Relaxed structures from a DFT study of Ta on Al's site in Al7BN8 (Cm)

They can include metastable forms and reference structures, such as a clean host or a free molecule. Learned potentials proposed many of the starting structures, and made any amorphous part.

A periodic cell (Al41B6N48Ta, charge -2, net moment 2 μB), relaxed in HSE06:
96
Lattice="9.7657 0 0.0055 4.8829 -9.1373 0.0027 -0.0177 0 -10.5579" pbc="T T T"
Al 5.044 -0.046 -10.552
Al 5.039 -6.107 -10.527
N 12.893 -6.109 -10.521
Al 9.719 -6.042 -10.527
Al 4.884 -3.063 -10.541
N 8.006 -3.077 -10.501
Al 9.876 -3.057 -10.518
Al -0.009 0.001 -10.548
N 5.464 -7.657 -9.64
N 10.319 -7.624 -9.633
Al 12.239 -7.592 -9.622
Al 7.406 -4.658 -9.551
Al 2.51 -4.613 -9.628
N 10.412 -4.571 -9.623
N 5.482 -4.549 -9.627
N 5.505 -1.568 -9.62
Al 7.383 -1.582 -9.617
Al 2.481 -1.524 -9.641
N 10.368 -1.506 -9.628
Ta 7.674 -7.491 -9.531
Al 4.994 -7.606 -7.857
Al 9.751 -4.605 -7.873
Al 9.791 -7.579 -7.803
N 12.807 -7.472 -7.776
N 3.054 -4.72 -7.78
Al 4.982 -4.575 -7.844
N 7.921 -1.583 -7.781
N 3.03 -1.466 -7.795
Al 4.939 -1.499 -7.845
Al 9.833 -1.548 -7.84
N 7.871 -4.226 -7.689
N 7.929 -7.933 -7.496
Al 7.428 -6.067 -7.147
N 10.43 -9.128 -6.976
Al 12.264 -9.106 -6.962
N 5.554 -6.089 -6.985
N 10.63 -6.081 -6.988
B 12.233 -6.089 -6.991
Al 2.486 -3.088 -6.98
N 10.412 -3.077 -6.991
N 5.682 -3.007 -6.991
B 7.337 -2.979 -6.97
N 0.806 -0.034 -6.98
B 2.442 -0.046 -6.902
N 12.762 -6.098 -5.376
N 7.854 -2.99 -5.367
Al 4.896 -6.095 -5.285
N 8.015 -6.074 -5.315
Al 9.885 -6.088 -5.26
Al 9.749 -3.055 -5.278
Al 4.996 -3.035 -5.254
N 2.967 -0.077 -5.317
Al 4.864 -0.004 -5.27
N 12.891 -9.13 -5.224
N 3.119 -3.067 -5.245
Al 0.119 -0.012 -5.241
N 5.5 -7.595 -4.361
Al 7.387 -7.58 -4.419
N 10.378 -7.636 -4.351
Al 2.496 -4.556 -4.359
N 5.487 -4.585 -4.367
Al 7.37 -4.582 -4.435
Al 12.258 -7.639 -4.349
N 10.385 -4.548 -4.35
Al 2.475 -1.599 -4.332
N 10.36 -1.566 -4.333
N 5.489 -1.496 -4.337
Al 7.37 -1.478 -4.332
Al 4.968 -7.626 -2.581
Al 9.832 -7.6 -2.571
N 7.923 -7.507 -2.581
N 7.916 -4.656 -2.619
Al 4.955 -4.555 -2.586
Al 9.832 -4.591 -2.576
Al 4.951 -1.544 -2.566
Al 9.834 -1.525 -2.556
N 12.813 -7.753 -2.507
N 3.039 -4.449 -2.513
N 3.032 -1.691 -2.51
N 7.92 -1.394 -2.486
N 5.692 -6.082 -1.768
B 7.342 -6.022 -1.801
N 10.441 -6.096 -1.705
Al 12.276 -6.101 -1.684
B 2.464 -3.059 -1.704
N 5.55 -3.051 -1.708
Al 7.393 -3.074 -1.675
N 10.592 -3.057 -1.721
N 0.663 -0.007 -1.719
Al 2.502 -0.006 -1.731
N 5.725 -0.006 -1.747
B 7.351 -0.014 -1.711
N 7.89 -5.921 -0.402
N 2.998 -3.072 -0.127
N 7.859 -0.013 -0.117
N 3.195 -0.111 -0.044

A periodic cell (Al41B6N48Ta, charge +2), relaxed in DD-RSH-CAM:
96
Lattice="9.7657 0 0.0055 4.8829 -9.1373 0.0027 -0.0177 0 -10.5579" pbc="T T T"
Al 9.887 -3.044 -10.55
N 12.886 -6.095 -10.548
Ta 7.443 -7.575 -9.704
N 10.374 -7.586 -9.691
Al 12.267 -7.587 -9.663
N 5.486 -7.637 -9.637
Al 2.488 -4.611 -9.646
N 10.37 -4.581 -9.634
N 5.5 -4.547 -9.646
Al 7.371 -4.456 -9.63
Al 2.465 -1.552 -9.635
N 5.471 -1.557 -9.632
Al 7.358 -1.551 -9.646
N 10.366 -1.491 -9.635
N 8.094 -7.311 -7.986
Al 9.947 -7.547 -7.882
Al 4.957 -4.577 -7.863
Al 9.828 -4.55 -7.858
Al 9.792 -1.574 -7.867
Al 4.95 -7.618 -7.805
N 12.812 -7.506 -7.813
N 3.05 -4.715 -7.81
N 7.907 -4.339 -7.794
N 7.895 -1.628 -7.807
Al 4.952 -1.503 -7.849
N 2.992 -1.418 -7.751
N 10.397 -9.104 -7.023
Al 12.244 -9.135 -6.985
N 5.551 -6.094 -7.001
N 10.635 -6.054 -7.01
B 12.233 -6.066 -6.98
Al 7.379 -5.944 -6.971
Al 2.483 -3.126 -6.962
N 10.42 -3.051 -6.994
N 5.691 -3.034 -7.023
B 7.33 -3.015 -7.009
N 0.837 -0.07 -6.99
B 2.308 -0.412 -6.787
N 12.75 -6.1 -5.407
N 7.852 -3.038 -5.411
N 2.943 -0.081 -5.432
Al 4.877 -6.094 -5.281
N 8.017 -6.093 -5.27
Al 9.897 -6.092 -5.267
N 3.129 -3.075 -5.255
Al 5.008 -3.055 -5.267
Al 9.747 -3.055 -5.28
Al 4.87 -0.016 -5.307
N 7.997 -0.005 -5.269
Al 0.091 -0.02 -5.225
N 10.355 -7.654 -4.384
Al 12.244 -7.655 -4.382
N 5.491 -7.603 -4.375
Al 7.36 -7.591 -4.41
Al 2.489 -4.558 -4.367
N 5.495 -4.599 -4.371
Al 7.371 -4.595 -4.387
N 10.377 -4.549 -4.368
N 5.482 -1.502 -4.379
Al 7.362 -1.494 -4.379
Al 2.478 -1.626 -4.334
N 10.371 -1.564 -4.349
Al 4.958 -7.63 -2.599
Al 9.842 -7.606 -2.606
N 7.915 -4.695 -2.553
Al 9.843 -4.58 -2.601
Al 4.955 -4.546 -2.601
Al 4.966 -1.546 -2.602
Al 9.831 -1.522 -2.579
N 12.806 -7.752 -2.535
N 7.916 -7.496 -2.549
N 3.039 -4.441 -2.521
N 3.045 -1.676 -2.521
N 7.919 -1.388 -2.532
N 5.715 -6.088 -1.759
N 10.437 -6.092 -1.751
B 7.332 -6.048 -1.828
Al 2.501 -0.032 -1.775
N 5.715 -0.005 -1.774
B 7.345 -0.005 -1.764
Al 12.273 -6.1 -1.726
B 2.454 -3.071 -1.731
N 10.594 -3.052 -1.739
N 5.547 -3.047 -1.722
Al 7.382 -3.039 -1.719
N 0.67 -0.001 -1.72
N 7.903 -6.002 -0.222
N 2.984 -3.062 -0.116
N 7.855 -0.002 -0.135
Al 9.849 -6.051 -0.036
Al 4.989 -6.044 -0.021
Al 4.883 -3.049 -0.013
N 8.03 -3.019 0.004
N 3.184 -0.067 -0.012
Al 5.114 -0.027 -0.017
Al 9.733 -0.039 -0.03

A periodic cell (Al41B6N48Ta, charge +1, net moment 1 μB), relaxed in DD-RSH-CAM:
96
Lattice="9.7657 0 0.0055 4.8829 -9.1373 0.0027 -0.0177 0 -10.5579" pbc="T T T"
N 12.871 -6.099 -10.531
N 8.017 -3.035 -10.539
Al 9.892 -3.037 -10.537
N 5.483 -7.609 -9.618
Ta 7.471 -7.596 -9.601
N 10.3 -7.595 -9.635
Al 12.229 -7.581 -9.636
Al 2.483 -4.605 -9.64
N 10.368 -4.582 -9.63
N 5.495 -4.545 -9.636
Al 7.377 -4.503 -9.634
N 5.501 -1.564 -9.629
Al 7.379 -1.562 -9.632
Al 2.489 -1.542 -9.641
N 10.379 -1.482 -9.633
Al 4.956 -4.584 -7.853
Al 9.83 -4.559 -7.852
Al 4.955 -1.52 -7.852
Al 4.918 -7.605 -7.809
Al 9.871 -7.62 -7.813
N 12.78 -7.498 -7.798
N 3.034 -4.712 -7.798
N 7.913 -4.425 -7.787
N 7.92 -1.657 -7.795
Al 9.836 -1.543 -7.846
N 3.031 -1.409 -7.796
N 7.925 -7.813 -7.663
N 5.546 -6.096 -6.991
Al 7.384 -6.065 -6.952
N 10.588 -6.084 -7.002
B 12.215 -6.08 -6.982
Al 2.496 -3.062 -6.977
N 10.425 -3.053 -6.992
N 5.704 -3.05 -7.015
B 7.336 -3.045 -6.991
N 0.814 -0.011 -7.004
N 5.542 -0.01 -6.988
Al 7.378 -0.018 -6.972
B 2.445 -0.049 -6.938
N 12.743 -6.097 -5.404
N 7.86 -3.046 -5.406
N 2.97 -0.033 -5.38
Al 4.876 -6.094 -5.271
N 3.133 -3.058 -5.259
Al 9.759 -3.051 -5.277
Al 5.01 -3.05 -5.261
Al 4.875 -0.013 -5.271
N 8.015 -0.004 -5.254
N 8.017 -6.092 -5.244
Al 9.894 -6.091 -5.243
Al 0.123 -0.012 -5.246
Al 12.257 -7.653 -4.37
N 5.494 -7.596 -4.36
Al 7.373 -7.591 -4.374
N 10.375 -7.645 -4.36
N 5.492 -4.595 -4.364
Al 7.37 -4.595 -4.377
Al 2.493 -4.542 -4.37
N 10.381 -4.545 -4.356
Al 2.487 -1.583 -4.364
N 5.498 -1.507 -4.36
Al 7.377 -1.493 -4.368
N 10.374 -1.558 -4.347
Al 4.96 -7.628 -2.586
Al 9.843 -7.602 -2.586
Al 9.843 -4.579 -2.585
Al 4.955 -4.548 -2.591
Al 4.964 -1.545 -2.589
Al 9.844 -1.513 -2.573
N 12.809 -7.749 -2.52
N 7.919 -7.492 -2.53
N 7.917 -4.687 -2.546
N 3.039 -4.443 -2.52
N 3.043 -1.671 -2.525
N 7.928 -1.387 -2.517
B 7.334 -6.058 -1.788
Al 2.506 -0.024 -1.751
N 5.726 -0.003 -1.761
B 7.348 -0.001 -1.752
N 5.554 -9.133 -1.701
N 5.7 -6.085 -1.749
N 10.431 -6.092 -1.72
Al 12.269 -6.096 -1.71
B 2.458 -3.06 -1.73
N 5.551 -3.047 -1.714
Al 7.388 -3.041 -1.706
N 10.597 -3.048 -1.731
N 7.871 -6.024 -0.241
N 12.736 -9.131 -0.107
N 2.991 -3.064 -0.123
Al 4.989 -6.053 0
Al 9.792 -6.054 -0.009
Al 4.891 -3.049 -0.003
N 3.216 -0.065 -0.02
Al 5.108 -0.037 -0.007
Al 9.746 -0.009 -0.001

A periodic cell (Al41B6N48Ta), relaxed in DD-RSH-CAM:
96
Lattice="9.7657 0 0.0055 4.8829 -9.1373 0.0027 -0.0177 0 -10.5579" pbc="T T T"
Al 5.088 -0.025 -10.554
Al 9.744 -6.058 -10.539
N 12.884 -6.095 -10.525
Al 4.898 -3.054 -10.55
N 8.017 -3.074 -10.514
Al 9.889 -3.04 -10.528
N 5.482 -7.604 -9.613
N 10.33 -7.597 -9.632
Al 12.236 -7.579 -9.627
Ta 7.436 -7.546 -9.56
Al 2.49 -4.6 -9.632
Al 7.435 -4.61 -9.572
N 10.378 -4.574 -9.624
N 5.517 -4.549 -9.63
N 5.506 -1.558 -9.627
Al 7.385 -1.581 -9.621
Al 2.506 -1.522 -9.639
N 10.389 -1.481 -9.631
Al 4.929 -7.601 -7.792
Al 9.831 -7.596 -7.824
N 12.794 -7.481 -7.788
N 3.049 -4.711 -7.792
Al 4.98 -4.57 -7.85
Al 9.805 -4.555 -7.848
N 7.926 -1.604 -7.789
Al 4.957 -1.508 -7.847
Al 9.836 -1.542 -7.842
N 3.038 -1.445 -7.796
N 7.905 -4.28 -7.713
N 7.903 -7.914 -7.632
Al 7.441 -6.05 -7.086
N 10.422 -9.126 -6.986
Al 12.258 -9.128 -6.964
N 5.573 -6.089 -7.002
N 10.6 -6.076 -7.001
B 12.227 -6.076 -6.987
Al 2.501 -3.073 -6.972
N 10.432 -3.05 -6.983
N 5.7 -3.022 -7
B 7.352 -3.006 -6.974
N 0.808 -0.024 -6.996
B 2.451 -0.075 -6.946
N 12.762 -6.091 -5.4
N 7.867 -3.009 -5.374
N 2.975 -0.054 -5.371
Al 4.902 -6.086 -5.286
N 8.021 -6.087 -5.308
Al 9.893 -6.086 -5.254
Al 5.012 -3.037 -5.255
Al 9.762 -3.045 -5.269
Al 4.876 -0.004 -5.271
N 12.897 -9.132 -5.239
N 3.135 -3.057 -5.246
Al 0.123 -0.014 -5.243
N 5.501 -7.593 -4.371
Al 7.384 -7.588 -4.421
N 10.384 -7.634 -4.36
Al 12.264 -7.641 -4.365
N 5.501 -4.588 -4.37
Al 7.383 -4.592 -4.413
Al 2.501 -4.544 -4.366
N 10.389 -4.545 -4.352
Al 2.493 -1.581 -4.348
N 10.38 -1.554 -4.334
N 5.499 -1.495 -4.347
Al 7.38 -1.482 -4.345
Al 4.967 -7.626 -2.595
Al 9.847 -7.597 -2.585
N 7.926 -7.503 -2.581
N 7.922 -4.689 -2.581
Al 9.844 -4.583 -2.581
Al 4.964 -4.548 -2.597
Al 4.971 -1.542 -2.575
Al 9.85 -1.513 -2.561
N 12.815 -7.746 -2.514
N 3.045 -4.442 -2.516
N 3.048 -1.668 -2.506
N 7.934 -1.387 -2.494
N 5.696 -6.088 -1.768
B 7.346 -6.075 -1.816
N 5.733 0.001 -1.752
N 5.563 -9.127 -1.7
N 10.432 -6.092 -1.704
Al 12.271 -6.094 -1.699
B 2.469 -3.054 -1.717
N 5.56 -3.05 -1.712
Al 7.4 -3.066 -1.689
N 10.602 -3.048 -1.723
Al 2.521 -0.002 -1.741
B 7.355 -0.005 -1.736
N 7.859 -6.043 -0.338
N 12.749 -9.135 -0.101
N 3.006 -3.056 -0.119
Al 5.003 -6.04 -0.008
N 3.225 -0.019 -0.004
Al 9.755 -0.013 0

A periodic cell (Al41B6N48Ta, charge -1, net moment 1 μB), relaxed in DD-RSH-CAM:
96
Lattice="9.7657 0 0.0055 4.8829 -9.1373 0.0027 -0.0177 0 -10.5579" pbc="T T T"
Al -0.011 -0.007 -10.55
Al 5.033 -0.042 -10.553
Al 5.005 -6.081 -10.526
N 12.881 -6.109 -10.52
Al 9.757 -6.043 -10.538
Al 4.886 -3.06 -10.543
N 8.002 -3.098 -10.498
Al 9.874 -3.052 -10.52
Al 2.485 -1.52 -9.651
N 5.48 -7.639 -9.619
N 10.304 -7.612 -9.634
Al 12.23 -7.595 -9.628
Al 2.502 -4.607 -9.629
N 10.398 -4.572 -9.619
N 5.487 -4.547 -9.624
N 5.5 -1.562 -9.621
Al 7.379 -1.591 -9.618
N 10.371 -1.501 -9.627
Ta 7.555 -7.485 -9.509
Al 7.41 -4.658 -9.534
Al 9.775 -4.57 -7.855
Al 4.951 -7.592 -7.827
Al 9.834 -7.582 -7.807
N 12.792 -7.478 -7.784
N 3.048 -4.713 -7.783
Al 4.977 -4.57 -7.841
N 7.92 -1.584 -7.782
N 3.029 -1.454 -7.796
Al 4.946 -1.502 -7.844
Al 9.832 -1.542 -7.839
N 7.886 -4.229 -7.687
N 7.932 -7.935 -7.599
Al 7.421 -6.031 -7.133
N 10.424 -9.124 -6.976
Al 12.26 -9.116 -6.957
N 5.553 -6.084 -6.981
N 10.614 -6.072 -6.991
B 12.227 -6.075 -6.986
Al 2.491 -3.079 -6.973
N 10.421 -3.058 -6.983
N 5.686 -3.009 -6.988
B 7.344 -2.982 -6.963
N 0.809 -0.024 -6.99
B 2.451 -0.079 -6.941
N 12.758 -6.094 -5.383
N 7.859 -2.997 -5.358
N 2.971 -0.066 -5.357
Al 4.894 -6.09 -5.277
N 8.013 -6.084 -5.326
Al 9.885 -6.086 -5.255
Al 9.753 -3.047 -5.27
Al 4.87 -0.006 -5.266
N 12.892 -9.131 -5.227
N 3.124 -3.063 -5.245
Al 5.002 -3.037 -5.248
Al 0.12 -0.012 -5.242
N 5.499 -7.595 -4.363
Al 7.382 -7.585 -4.427
N 10.378 -7.635 -4.355
Al 12.259 -7.64 -4.353
N 5.495 -4.587 -4.361
Al 7.377 -4.593 -4.421
Al 2.496 -4.549 -4.359
N 10.383 -4.546 -4.351
Al 2.483 -1.589 -4.344
N 10.369 -1.558 -4.332
N 5.492 -1.496 -4.338
Al 7.373 -1.48 -4.331
Al 4.968 -7.63 -2.584
Al 9.84 -7.603 -2.577
N 7.924 -7.511 -2.587
N 7.92 -4.687 -2.593
Al 4.964 -4.559 -2.583
Al 9.838 -4.589 -2.579
Al 4.958 -1.548 -2.567
Al 9.839 -1.521 -2.557
N 12.814 -7.751 -2.508
N 3.045 -4.451 -2.514
N 3.037 -1.684 -2.516
N 7.924 -1.399 -2.484
N 5.7 -6.093 -1.753
B 7.357 -6.078 -1.808
N 10.442 -6.095 -1.71
Al 12.277 -6.1 -1.693
B 2.465 -3.059 -1.708
N 5.554 -3.054 -1.706
Al 7.394 -3.081 -1.675
N 10.592 -3.056 -1.719
N 0.666 -0.003 -1.71
Al 2.505 -0.014 -1.735
N 5.723 -0.006 -1.742
B 7.35 -0.017 -1.712
N 7.906 -6.03 -0.363
N 3 -3.068 -0.124
N 7.863 -0.012 -0.108
N 3.182 -0.076 -0.036

A periodic cell (Al41B6N48Ta, charge -2), relaxed in DD-RSH-CAM:
96
Lattice="9.7657 0 0.0055 4.8829 -9.1373 0.0027 -0.0177 0 -10.5579" pbc="T T T"
Al 5.001 -0.043 -10.551
Al 5.03 -6.097 -10.5
N 12.887 -6.113 -10.521
Al 9.773 -6.035 -10.531
N 7.991 -3.12 -10.488
Al 9.863 -3.061 -10.515
Al 4.875 -3.05 -10.543
Al 0.003 -0.003 -10.546
Al 2.472 -1.511 -9.659
N 5.471 -7.654 -9.625
N 10.317 -7.625 -9.643
Al 12.243 -7.602 -9.631
Al 2.52 -4.607 -9.632
N 10.423 -4.563 -9.621
N 5.445 -4.528 -9.622
N 5.498 -1.557 -9.618
Al 7.378 -1.601 -9.62
N 10.359 -1.511 -9.627
Ta 7.661 -7.402 -9.468
Al 7.373 -4.717 -9.495
Al 9.748 -4.593 -7.872
Al 4.981 -7.578 -7.848
Al 9.837 -7.566 -7.808
N 12.798 -7.474 -7.78
N 3.045 -4.715 -7.777
Al 4.967 -4.566 -7.834
N 7.92 -1.569 -7.78
N 3.026 -1.472 -7.797
Al 4.941 -1.492 -7.843
Al 9.831 -1.542 -7.839
N 7.875 -4.192 -7.671
N 7.968 -7.977 -7.583
Al 7.39 -6.023 -7.204
N 10.433 -9.119 -6.973
Al 12.265 -9.105 -6.956
N 5.525 -6.072 -6.958
N 10.633 -6.071 -6.984
B 12.23 -6.076 -6.986
Al 2.48 -3.087 -6.975
N 10.411 -3.068 -6.989
N 5.677 -2.996 -6.983
B 7.342 -2.968 -6.962
N 0.814 -0.025 -6.987
B 2.46 -0.084 -6.942
N 8.007 -6.083 -5.354
N 12.756 -6.094 -5.364
N 7.855 -2.986 -5.351
Al 4.886 -6.088 -5.266
Al 9.878 -6.086 -5.265
Al 9.747 -3.048 -5.277
N 2.972 -0.075 -5.347
Al 4.87 -0.004 -5.269
N 12.893 -9.128 -5.222
N 3.119 -3.067 -5.245
Al 4.997 -3.034 -5.246
Al 0.122 -0.008 -5.244
N 5.5 -7.594 -4.359
Al 7.384 -7.581 -4.442
N 10.375 -7.633 -4.354
Al 2.491 -4.551 -4.354
N 5.492 -4.582 -4.355
Al 7.375 -4.596 -4.439
N 10.378 -4.545 -4.354
Al 12.256 -7.639 -4.347
Al 2.478 -1.594 -4.342
N 10.363 -1.56 -4.335
N 5.488 -1.493 -4.334
Al 7.369 -1.477 -4.326
Al 4.973 -7.627 -2.577
Al 9.838 -7.6 -2.573
N 7.926 -7.516 -2.605
N 7.921 -4.681 -2.613
Al 4.968 -4.56 -2.575
Al 9.837 -4.591 -2.581
Al 4.953 -1.545 -2.564
Al 9.834 -1.523 -2.557
N 12.817 -7.752 -2.506
N 3.047 -4.452 -2.514
N 3.033 -1.689 -2.523
N 7.92 -1.404 -2.481
B 7.374 -6.077 -1.815
N 5.707 -6.091 -1.748
N 10.456 -6.093 -1.717
Al 12.286 -6.101 -1.689
B 2.464 -3.056 -1.703
N 5.552 -3.051 -1.705
Al 7.392 -3.092 -1.666
N 10.586 -3.058 -1.72
N 0.661 -0.006 -1.719
Al 2.499 -0.014 -1.73
N 5.721 -0.006 -1.739
B 7.35 -0.024 -1.699
N 7.957 -6.029 -0.41
N 2.995 -3.065 -0.133
N 3.159 -0.103 -0.052
N 7.868 -0.024 -0.116

A periodic cell (Al41B6N48Ta, charge -3, net moment 1 μB), relaxed in DD-RSH-CAM:
96
Lattice="9.7657 0 0.0055 4.8829 -9.1373 0.0027 -0.0177 0 -10.5579" pbc="T T T"
Al 5.006 -6.067 -10.548
Al 9.705 -6.061 -10.527
N 12.867 -6.085 -10.526
N 7.99 -3.095 -10.511
Al 9.859 -3.064 -10.541
Al 4.863 -3.034 -10.545
N 5.417 -7.608 -9.657
N 10.322 -1.512 -9.679
Al 2.448 -1.375 -9.671
N 10.314 -7.624 -9.626
Al 12.233 -7.58 -9.64
Al 7.394 -4.692 -9.565
Al 2.487 -4.579 -9.64
N 10.383 -4.578 -9.63
N 5.471 -4.532 -9.636
Al 7.383 -1.585 -9.643
N 5.517 -1.546 -9.632
Ta 7.57 -7.603 -9.407
Al 4.92 -7.592 -7.878
Al 4.973 -4.568 -7.855
Al 9.755 -4.587 -7.873
Al 9.79 -1.556 -7.893
N 3.05 -1.521 -7.887
Al 4.942 -1.487 -7.852
Al 9.826 -7.587 -7.78
N 12.768 -7.465 -7.789
N 3.043 -4.709 -7.79
N 7.894 -1.588 -7.801
N 7.873 -4.231 -7.706
B 2.277 -0.046 -7.736
N 7.982 -7.973 -7.464
Al 7.437 -6.054 -7.136
N 0.761 -0.035 -7.102
Al 12.262 -9.114 -6.954
N 5.551 -6.091 -7.007
N 10.622 -6.062 -6.987
B 12.23 -6.066 -6.999
Al 2.49 -3.058 -6.993
N 10.414 -3.056 -7.014
N 5.683 -3.008 -7.004
B 7.341 -2.981 -6.994
N 10.425 -9.133 -6.932
N 12.787 -6.076 -5.4
N 7.883 -2.983 -5.393
Al 4.917 -6.076 -5.297
N 8.029 -6.051 -5.314
Al 9.901 -6.075 -5.254
N 3.135 -3.044 -5.256
Al 5.016 -3.016 -5.26
Al 9.772 -3.04 -5.293
Al 0.218 -0.002 -5.296
Al 9.758 -9.127 -5.181
N 12.953 -9.118 -5.245
N 3.132 -0.017 -4.766
N 5.513 -7.572 -4.38
Al 12.309 -7.625 -4.367
Al 7.41 -7.532 -4.35
N 5.51 -4.571 -4.378
Al 7.396 -4.556 -4.428
Al 2.518 -4.541 -4.37
N 10.407 -4.531 -4.361
N 10.384 -1.559 -4.352
N 10.45 -7.588 -4.345
Al 2.507 -1.596 -4.275
N 5.566 -1.517 -4.334
Al 7.423 -1.47 -4.348
Al 4.981 -7.612 -2.6
Al 9.838 -7.574 -2.591
N 7.943 -4.606 -2.621
Al 9.844 -4.57 -2.587
Al 4.973 -4.547 -2.595
Al 4.952 -1.541 -2.587
Al 9.858 -1.511 -2.571
N 12.834 -7.74 -2.515
N 7.92 -7.38 -2.532
N 3.062 -4.477 -2.533
N 3.032 -1.759 -2.469
N 7.948 -1.377 -2.492
Al 7.42 -9.117 -1.813
N 10.625 -9.128 -1.774
N 5.691 -6.073 -1.768
B 7.368 -6.091 -1.764
N 5.573 -9.124 -1.739
N 10.44 -6.08 -1.7
Al 12.275 -6.092 -1.698
Al 7.396 -3.058 -1.688
N 10.592 -3.05 -1.727
B 2.479 -3.028 -1.676
N 5.554 -3.04 -1.708
B 7.364 -0.001 -1.74
N 7.874 -6 -0.356
N 3.253 -0.059 -0.164
N 12.745 -9.136 -0.13
N 2.98 -3.046 -0.124
Al 4.894 -9.121 -0.011
Al 5.078 -0.035 -0.027

A periodic cell (Al41B6N48Ta, charge -4), relaxed in DD-RSH-CAM:
96
Lattice="9.7657 0 0.0055 4.8829 -9.1373 0.0027 -0.0177 0 -10.5579" pbc="T T T"
Al 4.872 -9.127 -10.551
Al 5.018 -6.085 -10.524
N 7.965 -3.118 -10.472
Al 4.86 -3.043 -10.547
Al 9.839 -3.041 -10.516
Al 4.973 -0.047 -10.548
N 10.312 -7.619 -9.661
Al 12.243 -7.596 -9.696
Al 2.519 -4.592 -9.694
N 5.471 -7.637 -9.629
N 5.44 -4.522 -9.623
N 10.416 -4.55 -9.641
N 5.48 -1.553 -9.603
Al 7.362 -1.598 -9.593
Al 2.453 -1.49 -9.628
N 10.339 -1.496 -9.611
Ta 7.655 -7.381 -9.482
Al 7.364 -4.705 -9.485
Al 4.968 -7.561 -7.85
N 12.792 -7.484 -7.86
N 3.036 -4.683 -7.852
Al 9.739 -4.588 -7.889
Al 9.827 -7.555 -7.825
Al 4.952 -4.563 -7.836
N 7.908 -1.562 -7.752
N 3.014 -1.457 -7.769
Al 4.93 -1.484 -7.828
Al 9.818 -1.531 -7.825
N 7.869 -4.179 -7.663
N 7.959 -7.967 -7.589
Al 7.38 -6.014 -7.186
B 12.23 -6.063 -7.054
N 10.43 -9.104 -6.975
N 10.606 -6.058 -7.029
Al 2.48 -3.106 -6.961
N 10.407 -3.063 -6.99
N 5.667 -2.988 -6.976
N 0.804 -0.014 -6.983
Al 12.266 -9.065 -6.944
N 5.515 -6.062 -6.94
B 7.346 -2.95 -6.943
B 2.465 -0.079 -6.932
N 12.719 -6.083 -5.593
Al 9.77 -9.12 -5.255
N 8.019 -6.073 -5.349
Al 9.906 -6.077 -5.274
Al 9.764 -3.051 -5.265
N 7.864 -2.967 -5.347
N 2.983 -0.073 -5.345
Al 4.994 -9.13 -5.234
N 12.885 -9.071 -5.2
Al 4.821 -6.079 -5.223
N 3.109 -3.101 -5.221
Al 4.984 -3.029 -5.237
N 5.518 -7.599 -4.366
Al 7.39 -7.575 -4.432
N 10.392 -7.617 -4.356
N 5.508 -4.558 -4.363
Al 7.379 -4.583 -4.428
N 10.396 -4.544 -4.355
Al 12.32 -7.488 -4.266
Al 2.554 -4.681 -4.276
Al 2.478 -1.603 -4.333
N 5.486 -1.484 -4.332
N 10.36 -1.549 -4.334
Al 7.371 -1.443 -4.315
Al 4.869 -7.562 -2.601
Al 9.872 -7.602 -2.574
N 7.945 -7.493 -2.597
N 7.939 -4.684 -2.608
Al 4.869 -4.606 -2.597
Al 9.868 -4.572 -2.582
Al 4.93 -1.556 -2.559
Al 9.811 -1.495 -2.552
N 3.018 -1.6 -2.517
N 7.905 -1.471 -2.474
N 12.749 -7.969 -2.399
N 2.983 -4.22 -2.407
Al 12.356 -6.092 -1.893
B 7.386 -6.071 -1.817
N 5.52 -9.101 -1.726
Al 7.358 -9.098 -1.727
N 5.746 -6.082 -1.736
N 10.486 -6.084 -1.738
N 5.529 -3.075 -1.711
Al 7.372 -3.123 -1.669
B 2.456 -2.98 -1.683
N 10.548 -3.004 -1.702
B 7.34 -0.077 -1.681
N 5.681 -0.044 -1.718
N 7.984 -6.017 -0.405
N 2.985 -3.001 -0.09
N 7.86 -0.066 -0.074
N 12.902 -6.102 -0.048
Al 9.823 -6.028 -0.007
N 3.127 -0.086 -0.034
